Relaxed structures from a DFT study of an adlayer of CH3C on Al/Ni-terminated NiAl(110)

They can include metastable forms and reference structures, such as a clean host or a free molecule. Learned potentials proposed many of the starting structures, and made any amorphous part.

A slab (Al32C14H21Ni32), relaxed in rev-vdW-DF2 with the first 32 atoms held:
99
Lattice="9.9787 0 0 -3.3262 9.408 0 0 0 22.5" pbc="T T F"
Ni 0 0 6
Al 2.495 0 6
Ni 4.989 0 6
Al 7.484 0 6
Al -0.832 2.352 6
Ni 1.663 2.352 6
Al 4.158 2.352 6
Ni 6.652 2.352 6
Ni -1.663 4.704 6
Al 0.832 4.704 6
Ni 3.326 4.704 6
Al 5.821 4.704 6
Al -2.495 7.056 6
Ni 0 7.056 6
Al 2.495 7.056 6
Ni 4.989 7.056 6
Al 0.832 1.176 8.037
Ni 3.326 1.176 8.037
Al 5.821 1.176 8.037
Ni 8.316 1.176 8.037
Ni 0 3.528 8.037
Al 2.495 3.528 8.037
Ni 4.989 3.528 8.037
Al 7.484 3.528 8.037
Al -0.832 5.88 8.037
Ni 1.663 5.88 8.037
Al 4.158 5.88 8.037
Ni 6.653 5.88 8.037
Ni -1.663 8.232 8.037
Al 0.832 8.232 8.037
Ni 3.326 8.232 8.037
Al 5.821 8.232 8.037
Al 7.492 0.003 10.043
Ni 6.67 2.346 10.042
Al 4.149 2.351 10.041
Ni -1.652 4.689 10.042
Al 0.832 4.695 10.043
Al 5.81 4.712 9.976
Al -2.497 7.065 10.041
Ni 0.011 0.019 10.145
Al 2.492 0.002 10.079
Ni 4.987 0.008 10.06
Ni 1.648 2.335 10.145
Al 9.146 2.353 10.066
Ni 3.296 4.69 10.101
Ni -0.009 7.054 10.06
Al 2.502 7.051 10.055
Ni 4.992 7.09 10.1
Ni 5.075 3.746 12.028
Ni 6.476 5.726 12.029
Al 5.712 1.262 12.084
Al 7.496 3.519 12.104
Al -0.949 5.953 12.085
Al 0.968 8.135 12.103
Ni 3.269 0.93 12.234
Ni 8.104 1.061 12.187
Al 2.688 3.366 12.206
Ni 0.038 3.765 12.187
Ni 1.478 5.711 12.175
Al 4.007 5.987 12.212
Al 6.037 8.104 12.206
Ni -1.451 8.368 12.234
Ni 3.423 8.462 12.174
Al 0.572 1.36 12.305
C 4.301 2.336 13.134
C -2.433 6.927 13.135
C 8.905 2.523 13.209
C 2.446 7.09 13.187
C 1.895 0.424 13.447
C 1.382 4.271 13.405
C 4.748 9.033 13.405
C 4.531 2.471 14.638
C 7.493 6.669 14.639
C 8.737 2.642 14.717
C 2.203 7.26 14.687
C 2.057 0.31 14.932
H 5.37 3.156 14.851
C 1.405 4.271 14.897
H 7.101 5.659 14.855
C 4.751 9.011 14.897
H 7.762 2.247 15.043
H -1.2 3.693 15.042
H 1.211 6.88 14.977
H 2.226 8.322 14.979
H 4.769 1.499 15.108
H -1.487 6.743 15.106
H 3.656 2.875 15.171
H 6.84 7.377 15.173
H -0.413 9.09 15.236
H 9.009 0.042 15.288
H -0.473 2.1 15.294
H 1.306 3.245 15.285
H 2.367 4.659 15.27
H 2.939 6.741 15.324
H 4.709 7.974 15.268
H 7.242 0.152 15.364
H 2.201 1.301 15.392
H 0.606 4.871 15.366
H -2.17 9.285 15.397

A slab (Al32C14H21Ni32), relaxed in rev-vdW-DF2 with the first 32 atoms held:
99
Lattice="9.9787 0 0 -3.3262 9.408 0 0 0 22.5" pbc="T T F"
Ni 0 0 6
Al 2.495 0 6
Ni 4.989 0 6
Al 7.484 0 6
Al -0.832 2.352 6
Ni 1.663 2.352 6
Al 4.158 2.352 6
Ni 6.652 2.352 6
Ni -1.663 4.704 6
Al 0.832 4.704 6
Ni 3.326 4.704 6
Al 5.821 4.704 6
Al -2.495 7.056 6
Ni 0 7.056 6
Al 2.495 7.056 6
Ni 4.989 7.056 6
Al 0.832 1.176 8.037
Ni 3.326 1.176 8.037
Al 5.821 1.176 8.037
Ni 8.316 1.176 8.037
Ni 0 3.528 8.037
Al 2.495 3.528 8.037
Ni 4.989 3.528 8.037
Al 7.484 3.528 8.037
Al -0.832 5.88 8.037
Ni 1.663 5.88 8.037
Al 4.158 5.88 8.037
Ni 6.653 5.88 8.037
Ni -1.663 8.232 8.037
Al 0.832 8.232 8.037
Ni 3.326 8.232 8.037
Al 5.821 8.232 8.037
Al -0.822 2.345 9.971
Al 4.163 2.352 10.046
Ni 6.642 2.351 10.046
Ni -1.666 4.714 10.046
Al 0.841 4.705 10.037
Al -2.493 7.051 10.046
Al 4.16 9.399 10.037
Al 2.496 -0.001 10.072
Ni 1.692 2.345 10.086
Ni 3.307 4.701 10.115
Al 5.822 4.704 10.056
Ni 0.014 7.085 10.1
Al 2.501 7.051 10.076
Ni 4.986 7.075 10.115
Ni -3.31 9.383 10.085
Ni 1.64 9.385 10.1
Ni 8.473 1.345 12.02
Ni -0.107 3.324 12.02
Al 5.975 1.064 12.09
Al 7.439 3.56 12.118
Al -0.675 5.772 12.09
Al 0.966 1.081 12.178
Ni 3.541 1.313 12.202
Ni 4.961 3.274 12.191
Al 2.332 3.627 12.184
Al 4.373 5.728 12.191
Ni 1.891 5.999 12.247
Ni 6.883 5.991 12.191
Ni -1.721 7.984 12.202
Ni 3.29 7.978 12.247
Al 0.705 8.322 12.24
Al 5.674 8.352 12.184
C 7.494 0.084 13.135
C 0.756 4.666 13.136
C 2.483 0.009 13.215
C 5.965 4.602 13.207
C 3.643 2.746 13.418
C 6.941 7.41 13.417
C 2.007 7.401 13.486
C 7.569 0.374 14.633
C 0.508 4.499 14.633
C 6.194 4.44 14.71
C -0.707 9.32 14.732
H 8.374 1.095 14.861
C 3.552 2.856 14.902
H 0.095 3.5 14.861
C 6.807 7.459 14.902
H 6.634 0.824 15.016
H 6.166 3.379 15.005
H 7.184 4.821 15.005
H -0.228 5.232 15.016
C 2.084 7.347 14.973
H 3.584 0.309 15.079
H -0.76 8.278 15.079
H 3.617 3.913 15.209
H 1.423 4.625 15.233
H 5.832 7.046 15.209
H 4.43 8.878 15.233
H 1.834 0.467 15.275
H 2.579 2.484 15.261
H 5.455 4.962 15.34
H 2.935 6.745 15.341
H 6.833 8.5 15.261
H 1.166 6.916 15.404
H 2.184 8.356 15.404
H 4.337 2.309 15.452
H -2.394 6.901 15.452

A slab (Al32C14H21Ni32), relaxed in rev-vdW-DF2 with the first 32 atoms held:
99
Lattice="9.9787 0 0 -3.3262 9.408 0 0 0 22.5" pbc="T T F"
Ni 0 0 6
Al 2.495 0 6
Ni 4.989 0 6
Al 7.484 0 6
Al -0.832 2.352 6
Ni 1.663 2.352 6
Al 4.158 2.352 6
Ni 6.652 2.352 6
Ni -1.663 4.704 6
Al 0.832 4.704 6
Ni 3.326 4.704 6
Al 5.821 4.704 6
Al -2.495 7.056 6
Ni 0 7.056 6
Al 2.495 7.056 6
Ni 4.989 7.056 6
Al 0.832 1.176 8.037
Ni 3.326 1.176 8.037
Al 5.821 1.176 8.037
Ni 8.316 1.176 8.037
Ni 0 3.528 8.037
Al 2.495 3.528 8.037
Ni 4.989 3.528 8.037
Al 7.484 3.528 8.037
Al -0.832 5.88 8.037
Ni 1.663 5.88 8.037
Al 4.158 5.88 8.037
Ni 6.653 5.88 8.037
Ni -1.663 8.232 8.037
Al 0.832 8.232 8.037
Ni 3.326 8.232 8.037
Al 5.821 8.232 8.037
Ni 1.646 2.341 10.05
Al 9.138 2.334 10.037
Al 0.814 4.716 10.01
Ni 3.331 4.724 10.05
Al -2.489 7.052 10.041
Al 2.509 7.071 10.037
Al 4.168 9.401 10.041
Al 2.496 0.011 10.058
Al 4.162 2.349 10.051
Ni 6.661 2.357 10.117
Al 5.811 4.699 10.058
Ni 8.255 4.668 10.061
Ni 0.014 7.125 10.062
Ni 4.997 7.074 10.135
Ni 1.661 9.398 10.117
Ni 6.638 9.395 10.135
Ni 0.053 3.436 12.011
Al 2.422 3.579 12.045
Al -0.725 5.804 12.033
Ni 1.768 5.861 12.011
Al 6.026 1.031 12.125
Al 1.046 1.078 12.175
Ni 3.596 1.278 12.218
Ni 4.982 3.239 12.218
Al 7.391 3.649 12.228
Al 4.321 5.71 12.175
Ni 6.827 6.038 12.196
Ni -1.754 8.014 12.196
Al 0.687 8.278 12.229
Al 5.624 8.371 12.226
Ni 8.623 1.404 12.288
Ni 3.214 7.867 12.288
C 7.453 0.023 13.206
C 5.845 4.676 13.225
C -0.797 9.394 13.225
C 3.592 2.752 13.402
C 8.848 2.918 13.404
C 1.863 7.149 13.405
C 6.949 7.434 13.433
C 7.369 0.084 14.733
C 5.988 4.555 14.74
C -0.635 9.298 14.74
C 3.381 2.9 14.872
C -0.858 3.06 14.869
C 1.825 6.845 14.869
C 6.827 7.52 14.914
H 3.663 0.291 15.065
H 6.519 0.701 15.081
H 5.934 3.505 15.064
H -0.695 4.12 15.136
H 6.957 4.942 15.085
H 0.893 6.311 15.135
H -0.676 8.255 15.084
H 8.277 0.518 15.18
H 0.041 2.51 15.198
H 2.383 2.526 15.154
H 3.397 3.965 15.155
H 2.661 6.204 15.2
H 5.851 7.131 15.244
H 3.914 8.496 15.181
H 6.87 8.57 15.245
H 1.917 0.439 15.303
H 5.211 5.101 15.302
H 4.121 2.378 15.503
H 8.271 2.705 15.479
H -2.373 6.968 15.468
H 1.849 7.765 15.479

A slab (Al32C16H24Ni32), relaxed in rev-vdW-DF2 with the first 32 atoms held:
104
Lattice="9.9787 0 0 -3.3262 9.408 0 0 0 22.5" pbc="T T F"
Ni 0 0 6
Al 2.495 0 6
Ni 4.989 0 6
Al 7.484 0 6
Al -0.832 2.352 6
Ni 1.663 2.352 6
Al 4.158 2.352 6
Ni 6.652 2.352 6
Ni -1.663 4.704 6
Al 0.832 4.704 6
Ni 3.326 4.704 6
Al 5.821 4.704 6
Al -2.495 7.056 6
Ni 0 7.056 6
Al 2.495 7.056 6
Ni 4.989 7.056 6
Al 0.832 1.176 8.037
Ni 3.326 1.176 8.037
Al 5.821 1.176 8.037
Ni 8.316 1.176 8.037
Ni 0 3.528 8.037
Al 2.495 3.528 8.037
Ni 4.989 3.528 8.037
Al 7.484 3.528 8.037
Al -0.832 5.88 8.037
Ni 1.663 5.88 8.037
Al 4.158 5.88 8.037
Ni 6.653 5.88 8.037
Ni -1.663 8.232 8.037
Al 0.832 8.232 8.037
Ni 3.326 8.232 8.037
Al 5.821 8.232 8.037
Ni -0.001 0.001 10.045
Al 7.478 0.005 10.042
Al 4.167 2.346 10.04
Ni 1.663 2.353 10.045
Al 9.139 2.359 10.04
Al 0.825 4.709 10.042
Ni 3.326 4.705 10.045
Al 5.827 4.7 10.042
Al -2.486 7.05 10.04
Al 2.486 7.063 10.04
Ni 4.989 7.057 10.045
Al -0.826 9.404 10.042
Ni 4.989 0.001 10.15
Ni 6.652 2.353 10.15
Ni -1.663 4.705 10.15
Ni 0 7.057 10.15
Al 0.924 1.111 12.066
Al 2.402 3.594 12.066
Al 4.25 5.815 12.066
Al 5.728 8.299 12.066
Ni 8.506 1.333 12.176
Ni 3.41 1.409 12.176
Ni -0.084 3.298 12.176
Ni 4.799 3.373 12.175
Ni 1.853 6.037 12.176
Ni 6.736 6.113 12.176
Ni 3.242 8.001 12.177
Ni -1.854 8.077 12.175
Al 6.078 0.995 12.256
Al 7.227 3.711 12.255
Al -0.575 5.699 12.256
Al 0.574 8.415 12.255
C 2.315 0.128 13.19
C 1.01 4.579 13.19
C 5.642 4.832 13.19
C 4.336 9.283 13.19
C 4.758 1.928 13.403
C 8.546 2.778 13.404
C -1.894 6.633 13.403
C 1.892 7.481 13.404
C 2.116 0.269 14.692
C 1.209 4.438 14.693
C 5.442 4.972 14.692
C 4.535 9.142 14.693
C 4.715 1.958 14.897
C 8.587 2.749 14.898
C -1.938 6.662 14.897
C 1.935 7.453 14.898
H 8.843 0.122 15.005
H 2.154 1.324 15.004
H 1.174 3.382 15.004
H 4.458 4.588 15.004
H 2.191 4.826 15.005
H 5.48 6.028 15.004
H 4.5 8.086 15.004
H -2.194 9.291 15.004
H 7.106 0.265 15.297
H 4.626 0.939 15.305
H -0.559 2.162 15.321
H 7.656 2.326 15.304
H 5.648 2.378 15.305
H 3.884 2.548 15.319
H -1.306 3.768 15.305
H 6.194 4.438 15.297
H 0.454 4.969 15.297
H 7.952 5.643 15.304
H 2.767 6.865 15.321
H 1.003 7.031 15.305
H -1.005 7.082 15.305
H 7.21 7.252 15.319
H 2.021 8.472 15.304
H -0.458 9.143 15.297

A slab (Al32C16H24Ni32), relaxed in rev-vdW-DF2 with the first 32 atoms held:
104
Lattice="9.9787 0 0 -3.3262 9.408 0 0 0 22.5" pbc="T T F"
Ni 0 0 6
Al 2.495 0 6
Ni 4.989 0 6
Al 7.484 0 6
Al -0.832 2.352 6
Ni 1.663 2.352 6
Al 4.158 2.352 6
Ni 6.652 2.352 6
Ni -1.663 4.704 6
Al 0.832 4.704 6
Ni 3.326 4.704 6
Al 5.821 4.704 6
Al -2.495 7.056 6
Ni 0 7.056 6
Al 2.495 7.056 6
Ni 4.989 7.056 6
Al 0.832 1.176 8.037
Ni 3.326 1.176 8.037
Al 5.821 1.176 8.037
Ni 8.316 1.176 8.037
Ni 0 3.528 8.037
Al 2.495 3.528 8.037
Ni 4.989 3.528 8.037
Al 7.484 3.528 8.037
Al -0.832 5.88 8.037
Ni 1.663 5.88 8.037
Al 4.158 5.88 8.037
Ni 6.653 5.88 8.037
Ni -1.663 8.232 8.037
Al 0.832 8.232 8.037
Ni 3.326 8.232 8.037
Al 5.821 8.232 8.037
Ni 0 0 10.044
Al 7.478 0.004 10.042
Al 4.167 2.345 10.039
Ni 1.663 2.352 10.045
Al 9.138 2.358 10.039
Al 0.826 4.708 10.042
Ni 3.326 4.704 10.044
Al 5.827 4.7 10.042
Al -2.485 7.05 10.039
Al 2.486 7.062 10.041
Ni 4.99 7.056 10.046
Al -0.826 9.404 10.042
Ni 4.99 0 10.15
Ni 6.653 2.352 10.152
Ni -1.663 4.704 10.151
Ni 0 7.056 10.152
Al 0.924 1.11 12.065
Al 2.401 3.595 12.066
Al 4.252 5.813 12.065
Al 5.728 8.299 12.066
Ni 8.508 1.334 12.174
Ni 3.407 1.409 12.174
Ni -0.082 3.296 12.173
Ni 4.797 3.37 12.173
Ni 1.855 6.038 12.176
Ni 6.735 6.113 12.173
Ni 3.244 7.999 12.176
Ni -1.855 8.075 12.174
Al 6.079 0.994 12.257
Al 7.225 3.712 12.259
Al -0.574 5.697 12.257
Al 0.575 8.414 12.255
C 2.315 0.125 13.187
C 1.011 4.578 13.189
C 5.641 4.829 13.188
C 4.338 9.284 13.188
C 4.756 1.926 13.402
C 8.548 2.778 13.402
C -1.896 6.63 13.402
C 1.895 7.482 13.404
C 2.111 0.27 14.689
C 1.211 4.437 14.692
C 5.439 4.973 14.691
C 4.536 9.141 14.692
C 4.715 1.958 14.896
C 8.588 2.75 14.896
C -1.939 6.66 14.896
C 1.936 7.451 14.899
H 8.844 0.121 15.004
H 2.147 1.327 14.997
H 1.173 3.381 15.003
H 4.456 4.587 15
H 2.196 4.821 15.001
H 5.475 6.029 14.999
H 4.502 8.085 15.001
H -2.2 9.292 14.998
H 7.107 0.262 15.297
H 4.629 0.939 15.305
H -0.56 2.162 15.321
H 7.655 2.327 15.301
H 5.647 2.379 15.302
H 3.883 2.546 15.319
H -1.307 3.769 15.303
H 6.192 4.442 15.298
H 0.46 4.971 15.298
H 7.958 5.642 15.306
H 2.768 6.862 15.32
H 1.004 7.029 15.305
H -1.007 7.085 15.301
H 7.208 7.247 15.319
H 2.022 8.469 15.308
H -0.464 9.148 15.299

A slab (Al32C16H24Ni32), relaxed in rev-vdW-DF2 with the first 32 atoms held:
104
Lattice="9.9787 0 0 -3.3262 9.408 0 0 0 22.5" pbc="T T F"
Ni 0 0 6
Al 2.495 0 6
Ni 4.989 0 6
Al 7.484 0 6
Al -0.832 2.352 6
Ni 1.663 2.352 6
Al 4.158 2.352 6
Ni 6.652 2.352 6
Ni -1.663 4.704 6
Al 0.832 4.704 6
Ni 3.326 4.704 6
Al 5.821 4.704 6
Al -2.495 7.056 6
Ni 0 7.056 6
Al 2.495 7.056 6
Ni 4.989 7.056 6
Al 0.832 1.176 8.037
Ni 3.326 1.176 8.037
Al 5.821 1.176 8.037
Ni 8.316 1.176 8.037
Ni 0 3.528 8.037
Al 2.495 3.528 8.037
Ni 4.989 3.528 8.037
Al 7.484 3.528 8.037
Al -0.832 5.88 8.037
Ni 1.663 5.88 8.037
Al 4.158 5.88 8.037
Ni 6.653 5.88 8.037
Ni -1.663 8.232 8.037
Al 0.832 8.232 8.037
Ni 3.326 8.232 8.037
Al 5.821 8.232 8.037
Al 2.495 0 10.042
Al 7.484 0 10.042
Al -0.83 2.351 10.034
Al 4.16 2.351 10.034
Al 0.832 4.704 10.042
Al 5.821 4.704 10.042
Al -2.493 7.055 10.034
Al 2.497 7.055 10.034
Ni 1.664 2.366 10.095
Ni 6.654 2.365 10.096
Ni 3.314 4.698 10.096
Ni 8.303 4.698 10.095
Ni 0.001 7.07 10.095
Ni 4.991 7.069 10.096
Ni 1.65 9.402 10.095
Ni 6.64 9.402 10.095
Al 1.016 1.045 12.138
Al 6.006 1.045 12.139
Al -0.647 5.75 12.138
Al 4.343 5.749 12.139
Ni 3.557 1.304 12.176
Ni 8.546 1.303 12.175
Ni -0.043 3.268 12.176
Ni 4.947 3.268 12.176
Al 2.359 3.624 12.172
Al 7.349 3.623 12.171
Ni 1.894 6.008 12.176
Ni 6.883 6.007 12.175
Ni -1.706 7.972 12.176
Ni 3.284 7.972 12.175
Al 0.695 8.328 12.172
Al 5.686 8.327 12.171
C 0.844 4.696 13.19
C 5.835 4.694 13.19
C -0.819 9.4 13.19
C 4.172 9.398 13.19
C 3.647 2.713 13.412
C 8.638 2.712 13.413
C 1.984 7.418 13.412
C 6.974 7.416 13.413
C 0.949 4.623 14.705
C 5.943 4.617 14.705
C -0.714 9.327 14.705
C 4.28 9.32 14.705
C 3.579 2.763 14.899
C 8.572 2.756 14.9
C 1.916 7.468 14.899
C 6.909 7.461 14.899
H 3.567 0.319 15.066
H 8.562 0.309 15.066
H 0.89 3.591 15.069
H 5.882 3.583 15.066
H 1.903 5.024 15.067
H 6.899 5.013 15.066
H -0.772 8.294 15.068
H 4.22 8.286 15.065
H 1.817 0.481 15.224
H 6.813 0.474 15.228
H 0.153 5.186 15.224
H 5.15 5.18 15.228
H 2.618 2.369 15.259
H 7.613 2.36 15.26
H 3.634 3.8 15.258
H 8.628 3.792 15.263
H 0.955 7.073 15.259
H 5.95 7.064 15.261
H 1.969 8.506 15.256
H 6.964 8.497 15.262
H -0.606 2.189 15.407
H 4.377 2.197 15.411
H -2.269 6.894 15.407
H 2.714 6.903 15.411

A slab (Al32C18H27Ni32), relaxed in rev-vdW-DF2 with the first 32 atoms held:
109
Lattice="9.9787 0 0 -3.3262 9.408 0 0 0 22.5" pbc="T T F"
Ni 0 0 6
Al 2.495 0 6
Ni 4.989 0 6
Al 7.484 0 6
Al -0.832 2.352 6
Ni 1.663 2.352 6
Al 4.158 2.352 6
Ni 6.652 2.352 6
Ni -1.663 4.704 6
Al 0.832 4.704 6
Ni 3.326 4.704 6
Al 5.821 4.704 6
Al -2.495 7.056 6
Ni 0 7.056 6
Al 2.495 7.056 6
Ni 4.989 7.056 6
Al 0.832 1.176 8.037
Ni 3.326 1.176 8.037
Al 5.821 1.176 8.037
Ni 8.316 1.176 8.037
Ni 0 3.528 8.037
Al 2.495 3.528 8.037
Ni 4.989 3.528 8.037
Al 7.484 3.528 8.037
Al -0.832 5.88 8.037
Ni 1.663 5.88 8.037
Al 4.158 5.88 8.037
Ni 6.653 5.88 8.037
Ni -1.663 8.232 8.037
Al 0.832 8.232 8.037
Ni 3.326 8.232 8.037
Al 5.821 8.232 8.037
Al 2.475 0.05 10.034
Ni 4.983 0.007 10.03
Al -0.821 2.356 10.03
Ni 3.321 4.693 10.018
Al 7.478 7.05 10.036
Al 4.168 9.357 10.036
Ni 6.734 2.331 10.063
Ni 1.615 2.397 10.113
Al 4.164 2.37 10.064
Al 5.812 4.638 10.093
Al 0.848 4.774 10.093
Al 2.486 7.044 10.057
Ni 5.047 7.026 10.091
Ni -0.081 7.076 10.064
Ni 6.648 9.404 10.131
Ni -1.659 4.704 10.154
Al 5.84 1.141 12.001
Al 0.809 8.264 11.997
Al 4.165 5.924 12.075
Ni 8.182 0.887 12.222
Ni 3.303 1.156 12.187
Al 0.656 1.32 12.154
Al 7.634 3.339 12.182
Al 2.493 3.439 12.199
Ni 0.106 3.724 12.155
Ni 6.562 5.675 12.187
Al -0.973 6.066 12.197
Al 5.983 8.072 12.171
Ni 3.348 8.224 12.204
Ni -1.536 8.509 12.226
Ni 5.004 3.609 12.474
Ni 1.691 5.84 12.473
C 9.13 2.299 13.214
C -2.483 7.107 13.23
C 2.024 0.579 13.429
C 4.647 1.913 13.351
C 3.324 4.722 13.405
C 1.99 7.524 13.376
C 4.616 8.835 13.44
C 6.445 4.282 13.48
C 0.244 5.122 13.453
C 9.168 2.224 14.72
C -2.497 7.163 14.74
C 4.838 1.682 14.811
C 1.775 7.74 14.834
C 2.005 0.718 14.912
C 3.463 4.926 14.879
C 0.217 4.985 14.928
C 4.626 8.727 14.927
C 6.539 4.344 14.958
H 4.391 0.74 15.132
H 9.075 1.198 15.072
H 5.914 1.616 15.052
H 0.125 2.605 15.141
H 4.076 5.803 15.145
H 0.693 7.786 15.057
H -2.423 8.188 15.106
H 2.311 1.734 15.211
H 8.349 2.776 15.199
H -1.65 6.626 15.193
H 6.564 6.747 15.171
H 4.273 7.737 15.25
H 2.206 8.686 15.169
H 0.999 0.571 15.329
H 0.931 4.237 15.309
H -0.767 4.661 15.286
H 7.516 4.72 15.277
H 5.637 8.833 15.345
H 2.669 0.008 15.436
H 7.318 0.069 15.43
H 6.414 3.355 15.418
H 3.915 4.058 15.381
H 5.795 4.999 15.429
H 2.497 5.064 15.377
H 0.439 5.929 15.441
H 4.413 2.458 15.472
H 2.202 6.962 15.488
